Relaxed structures from a DFT study of a free-standing 1.83 nm thick (111) film of W (Im-3m); 20 atomic layers

They can include metastable forms, forms that only their symmetry keeps from distorting, and reference structures, such as a clean host or a free molecule. Many lattices were held, and may come from another functional.

A film (20 W atoms), relaxed in PBEsol:
20
Lattice="4.487 0 0 2.2435 3.8859 0 0 0 32.4" pbc="T T F"
W 2.244 1.295 7.846
W 0 0 8.557
W 4.487 2.591 9.247
W 2.244 1.295 10.319
W 0 0 11.179
W 4.487 2.591 12.105
W 2.244 1.295 13.026
W 0 0 13.943
W 4.487 2.591 14.836
W 2.244 1.295 15.753
W 0 0 16.647
W 4.487 2.591 17.564
W 2.244 1.295 18.457
W 0 0 19.374
W 4.487 2.591 20.295
W 2.244 1.295 21.221
W 0 0 22.081
W 4.487 2.591 23.153
W 2.244 1.295 23.843
W 0 0 24.554

A film (20 W atoms), relaxed in r2SCAN:
20
Lattice="4.487 0 0 2.2435 3.8859 0 0 0 32.4" pbc="T T F"
W 2.244 1.295 7.765
W 0 0 8.487
W 4.487 2.591 9.19
W 2.244 1.295 10.253
W 0 0 11.129
W 4.487 2.591 12.069
W 2.244 1.295 12.992
W 0 0 13.922
W 4.487 2.591 14.822
W 2.244 1.295 15.751
W 0 0 16.649
W 4.487 2.591 17.578
W 2.244 1.295 18.478
W 0 0 19.408
W 4.487 2.591 20.331
W 2.244 1.295 21.271
W 0 0 22.147
W 4.487 2.591 23.21
W 2.244 1.295 23.913
W 0 0 24.635
